Relaxed structures: Pm-3m PrCd(111) on Fm-3m LaBi(100)

5 cells of PrCd(111) on 6 of LaBi(100), with [1-21] along [011]; the film is strained by +3.3% and −0.6% in the plane and −1.0% along its normal. The learned potential PET-MAD placed the film on the substrate, for up to three pairs of terminations. DFT then relaxed up to 6 Å on each side of the interface, with the rest of the substrate held and the rest of the film rigid, and the same atoms of each slab alone.

The interface (24 Bi, 30 Cd, 24 La and 30 Pr atoms), relaxed in r2SCAN+rVV10:
108
Lattice="-9.3764 0 0 -4.6882 -14.0646 0 0 0 38.4" pbc="T T F"
Bi -9.381 -14.049 7.051
Bi -4.693 -14.049 7.051
Bi -9.381 -9.361 7.051
Bi -4.693 -9.361 7.051
Bi -9.381 -4.673 7.051
Bi -4.693 -4.673 7.051
La -11.724 -11.701 7.186
La -7.036 -11.701 7.186
La -7.036 -7.013 7.186
La -2.348 -7.013 7.186
La -7.036 -2.324 7.186
La -2.348 -2.324 7.186
La -9.378 -14.052 10.34
La -4.69 -14.052 10.34
La -9.378 -9.364 10.34
La -4.69 -9.364 10.34
La -9.378 -4.676 10.34
La -4.69 -4.676 10.34
Bi -11.727 -11.711 10.397
Bi -7.039 -11.711 10.397
Bi -7.039 -7.022 10.397
Bi -2.351 -7.022 10.397
Bi -7.039 -2.334 10.397
Bi -2.351 -2.334 10.397
Bi -14.044 -14.045 13.616
Bi -4.661 -9.366 13.578
Bi -4.667 -4.684 13.622
Bi -9.347 -14.056 13.717
La -11.664 -11.712 13.68
La -7.034 -11.704 13.678
Bi -9.356 -9.364 13.722
La -11.666 -7.018 13.677
La -7.031 -7.025 13.677
Bi -9.347 -4.673 13.708
La -7.001 -2.328 13.675
La -2.317 -2.334 13.675
La -4.642 -9.365 16.706
La -4.684 -14.011 16.794
La -4.674 -4.716 16.806
La -9.326 -9.361 17.049
La -9.285 -4.631 16.989
Bi -2.317 -2.428 17.041
Bi -7.01 -2.23 17.036
La -4.59 -0.028 17.012
Bi -11.737 -11.692 17.127
Bi -6.988 -11.686 17.071
Bi -6.988 -7.03 17.077
Bi -2.353 -7.041 17.108
Cd -6.281 -9.299 19.44
Cd -10.143 -11.878 19.592
Cd -10.145 -6.784 19.581
Cd -5.779 -3.331 19.556
Cd -1.14 -1.213 19.56
Pr -12.121 -9.328 20.128
Pr -2.552 -3.983 20.205
Pr -7.256 -0.585 20.188
Pr -7.025 -12.273 20.326
Pr -7.016 -6.329 20.321
Cd -8.87 -9.317 20.972
Cd -4.018 -1.009 21.107
Cd -8.69 -3.531 21.155
Cd -13.278 -12.023 21.54
Cd -3.906 -6.622 21.527
Pr -5.713 -9.319 22.538
Pr -10.159 -12.113 22.639
Pr -10.165 -6.518 22.632
Pr -5.6 -3.638 22.593
Pr -0.929 -0.931 22.594
Cd -11.886 -9.317 23.494
Cd -7.143 -0.839 23.547
Cd -2.444 -3.733 23.567
Cd -7.066 -12.15 23.684
Cd -7.072 -6.482 23.675
Pr -13.34 -12.13 24.722
Pr -8.652 -9.317 24.722
Pr -3.963 -6.504 24.722
Pr -8.652 -3.691 24.722
Pr -3.963 -0.878 24.722
Cd -10.214 -12.13 25.822
Cd -5.526 -9.317 25.822
Cd -10.214 -6.504 25.822
Cd -5.526 -3.691 25.822
Cd -0.838 -0.878 25.822
Pr -7.041 -12.129 26.959
Pr -11.729 -9.316 26.959
Pr -7.041 -6.503 26.959
Pr -2.353 -3.69 26.959
Pr -7.041 -0.877 26.959
Cd -13.255 -12.12 28.101
Cd -8.566 -9.307 28.101
Cd -3.878 -6.494 28.101
Cd -8.566 -3.681 28.101
Cd -3.878 -0.868 28.101
Pr -10.089 -12.127 29.229
Pr -5.401 -9.314 29.229
Pr -10.089 -6.501 29.229
Pr -5.401 -3.688 29.229
Pr -0.713 -0.875 29.229
Cd -6.897 -12.123 30.307
Cd -11.585 -9.31 30.307
Cd -6.897 -6.497 30.307
Cd -2.208 -3.684 30.307
Cd -6.897 -0.871 30.307
Pr -13.113 -12.124 31.304
Pr -8.424 -9.312 31.304
Pr -3.736 -6.499 31.304
Pr -8.424 -3.686 31.304
Pr -3.736 -0.873 31.304

The strained slab of Pm-3m PrCd(111) alone (30 Cd and 30 Pr atoms), relaxed in r2SCAN+rVV10:
60
Lattice="-9.3764 0 0 -4.6882 -14.0646 0 0 0 25.6" pbc="T T F"
Cd -10.298 -12.111 6.944
Cd -5.61 -9.298 6.944
Cd -10.298 -6.485 6.944
Cd -5.61 -3.672 6.944
Cd -0.922 -0.859 6.944
Pr -7.107 -12.105 7.816
Pr -11.795 -9.292 7.816
Pr -7.107 -6.479 7.816
Pr -2.419 -3.666 7.816
Pr -7.107 -0.853 7.816
Cd -13.318 -12.105 8.707
Cd -8.63 -9.293 8.707
Cd -3.942 -6.48 8.707
Cd -8.63 -3.667 8.707
Cd -3.942 -0.854 8.707
Pr -10.182 -12.108 10.021
Pr -5.494 -9.295 10.021
Pr -10.182 -6.482 10.021
Pr -5.494 -3.669 10.021
Pr -0.805 -0.856 10.021
Cd -7.029 -12.107 11.067
Cd -11.717 -9.294 11.067
Cd -7.029 -6.481 11.067
Cd -2.341 -3.668 11.067
Cd -7.029 -0.855 11.067
Pr -13.257 -12.111 12.166
Pr -8.569 -9.298 12.166
Pr -3.881 -6.485 12.166
Pr -8.569 -3.672 12.166
Pr -3.881 -0.859 12.166
Cd -10.132 -12.111 13.267
Cd -5.444 -9.298 13.267
Cd -10.132 -6.485 13.267
Cd -5.444 -3.672 13.267
Cd -0.755 -0.859 13.267
Pr -6.958 -12.11 14.403
Pr -11.647 -9.297 14.403
Pr -6.958 -6.484 14.403
Pr -2.27 -3.671 14.403
Pr -6.958 -0.858 14.403
Cd -13.172 -12.101 15.545
Cd -8.484 -9.288 15.545
Cd -3.796 -6.475 15.545
Cd -8.484 -3.662 15.545
Cd -3.796 -0.849 15.545
Pr -10.007 -12.108 16.674
Pr -5.319 -9.295 16.674
Pr -10.007 -6.482 16.674
Pr -5.319 -3.669 16.674
Pr -0.63 -0.856 16.674
Cd -6.814 -12.104 17.752
Cd -11.502 -9.291 17.752
Cd -6.814 -6.478 17.752
Cd -2.126 -3.665 17.752
Cd -6.814 -0.852 17.752
Pr -13.03 -12.105 18.748
Pr -8.342 -9.292 18.748
Pr -3.654 -6.479 18.748
Pr -8.342 -3.667 18.748
Pr -3.654 -0.854 18.748

The interface (24 Bi, 30 Cd, 24 La and 30 Pr atoms), relaxed in r2SCAN+rVV10:
108
Lattice="-9.3764 0 0 -4.6882 -14.0646 0 0 0 38.4" pbc="T T F"
Bi -9.381 -14.049 6.896
Bi -4.693 -14.049 6.896
Bi -9.381 -9.361 6.896
Bi -4.693 -9.361 6.896
Bi -9.381 -4.673 6.896
Bi -4.693 -4.673 6.896
La -11.724 -11.701 7.03
La -7.036 -11.701 7.03
La -7.036 -7.013 7.03
La -2.348 -7.013 7.03
La -7.036 -2.324 7.03
La -2.348 -2.324 7.03
La -9.378 -14.052 10.185
La -4.69 -14.052 10.185
Bi -11.727 -11.711 10.242
Bi -7.039 -11.711 10.242
La -9.378 -9.364 10.185
La -4.69 -9.364 10.185
Bi -7.039 -7.022 10.242
Bi -2.351 -7.022 10.242
La -9.378 -4.676 10.185
La -4.69 -4.676 10.185
Bi -7.039 -2.334 10.242
Bi -2.351 -2.334 10.242
La -11.716 -11.717 13.477
La -7.032 -11.716 13.511
Bi -9.364 -9.36 13.537
Bi -4.692 -9.363 13.527
La -11.713 -7.024 13.463
Bi -4.699 -4.69 13.549
La -2.336 -2.347 13.468
Bi -9.372 -0.003 13.533
Bi -4.688 -0.003 13.525
La -7.03 -7.03 13.562
Bi -9.355 -4.691 13.57
La -7.033 -2.343 13.578
Bi -11.704 -11.736 16.724
Bi -11.708 -7.04 16.673
Bi -2.339 -2.338 16.688
La -9.343 -14.041 16.797
Bi -7.01 -11.706 16.809
La -9.409 -9.387 16.812
La -4.629 -9.408 16.793
La -4.623 -4.684 16.816
La -0.013 -0.003 16.815
La -9.415 -4.691 16.865
Bi -7.004 -2.327 17.074
Bi -6.983 -7.082 17.462
Pr -11.789 -12.685 19.742
Pr -7.086 -10.231 19.686
Pr -7.054 -4.415 19.705
Pr -2.493 -7.245 19.772
Pr -2.429 -1.856 19.774
Cd -8.731 -7.331 20.28
Cd -8.7 -1.553 20.397
Cd -8.696 -13.034 20.533
Cd -4.024 -10.022 20.592
Cd -3.999 -4.512 20.613
Pr -5.539 -7.301 21.642
Pr -5.46 -12.964 21.717
Pr -10.138 -10.059 21.73
Pr -10.138 -4.498 21.726
Pr -5.484 -1.668 21.717
Cd -11.653 -12.947 22.916
Cd -6.956 -10.102 22.892
Cd -11.786 -7.318 22.935
Cd -6.974 -4.503 22.908
Cd -2.336 -1.64 22.933
Pr -8.563 -7.304 23.747
Pr -8.523 -12.905 23.846
Pr -8.54 -1.685 23.793
Pr -3.842 -10.131 23.863
Pr -3.85 -4.478 23.883
Cd -5.362 -12.926 24.995
Cd -10.05 -10.113 24.995
Cd -5.362 -7.3 24.995
Cd -10.05 -4.487 24.995
Cd -5.362 -1.675 24.995
Pr -11.613 -12.926 26.096
Pr -6.924 -10.113 26.096
Pr -11.613 -7.3 26.096
Pr -6.924 -4.487 26.096
Pr -2.236 -1.675 26.096
Cd -8.46 -12.92 27.264
Cd -3.772 -10.107 27.264
Cd -8.46 -7.294 27.264
Cd -3.772 -4.481 27.264
Cd -8.46 -1.668 27.264
Pr -5.307 -12.924 28.287
Pr -9.995 -10.111 28.287
Pr -5.307 -7.298 28.287
Pr -9.995 -4.485 28.287
Pr -5.307 -1.672 28.287
Cd -11.533 -12.92 29.651
Cd -6.845 -10.108 29.651
Cd -11.533 -7.295 29.651
Cd -6.845 -4.482 29.651
Cd -2.157 -1.669 29.651
Pr -8.369 -12.922 30.567
Pr -3.681 -10.109 30.567
Pr -8.369 -7.296 30.567
Pr -3.681 -4.483 30.567
Pr -8.369 -1.67 30.567
Cd -5.174 -12.924 31.422
Cd -9.862 -10.111 31.422
Cd -5.174 -7.298 31.422
Cd -9.862 -4.486 31.422
Cd -5.174 -1.673 31.422

The strained slab of Pm-3m PrCd(111) alone (30 Cd and 30 Pr atoms), relaxed in r2SCAN+rVV10:
60
Lattice="-9.3764 0 0 -4.6882 -14.0646 0 0 0 25.6" pbc="T T F"
Pr -11.752 -12.927 6.991
Pr -7.063 -10.115 6.99
Pr -11.752 -7.301 6.99
Pr -7.064 -4.489 6.991
Pr -2.374 -1.676 6.99
Cd -8.61 -12.924 7.874
Cd -3.922 -10.11 7.874
Cd -8.611 -7.298 7.875
Cd -3.922 -4.484 7.875
Cd -8.61 -1.671 7.875
Pr -5.45 -12.926 9.039
Pr -10.138 -10.114 9.039
Pr -5.45 -7.301 9.039
Pr -10.138 -4.487 9.039
Pr -5.45 -1.675 9.039
Cd -11.665 -12.929 10.161
Cd -6.977 -10.116 10.161
Cd -11.665 -7.304 10.161
Cd -6.977 -4.49 10.161
Cd -2.289 -1.678 10.161
Pr -8.504 -12.926 11.219
Pr -3.816 -10.113 11.219
Pr -8.504 -7.3 11.219
Pr -3.816 -4.487 11.219
Pr -8.504 -1.674 11.219
Cd -5.314 -12.924 12.316
Cd -10.002 -10.111 12.316
Cd -5.314 -7.298 12.316
Cd -10.002 -4.485 12.316
Cd -5.314 -1.672 12.316
Pr -11.565 -12.924 13.416
Pr -6.877 -10.111 13.416
Pr -11.565 -7.298 13.416
Pr -6.877 -4.485 13.416
Pr -2.188 -1.672 13.416
Cd -8.412 -12.918 14.585
Cd -3.724 -10.105 14.585
Cd -8.412 -7.292 14.585
Cd -3.724 -4.479 14.585
Cd -8.412 -1.666 14.585
Pr -5.26 -12.921 15.608
Pr -9.948 -10.108 15.608
Pr -5.26 -7.296 15.608
Pr -9.948 -4.483 15.608
Pr -5.26 -1.67 15.608
Cd -11.486 -12.918 16.972
Cd -6.797 -10.105 16.972
Cd -11.486 -7.292 16.972
Cd -6.797 -4.479 16.972
Cd -2.109 -1.666 16.972
Pr -8.322 -12.92 17.888
Pr -3.633 -10.107 17.888
Pr -8.322 -7.294 17.888
Pr -3.633 -4.481 17.888
Pr -8.322 -1.668 17.888
Cd -5.127 -12.922 18.743
Cd -9.815 -10.109 18.743
Cd -5.127 -7.296 18.743
Cd -9.815 -4.483 18.743
Cd -5.126 -1.67 18.743
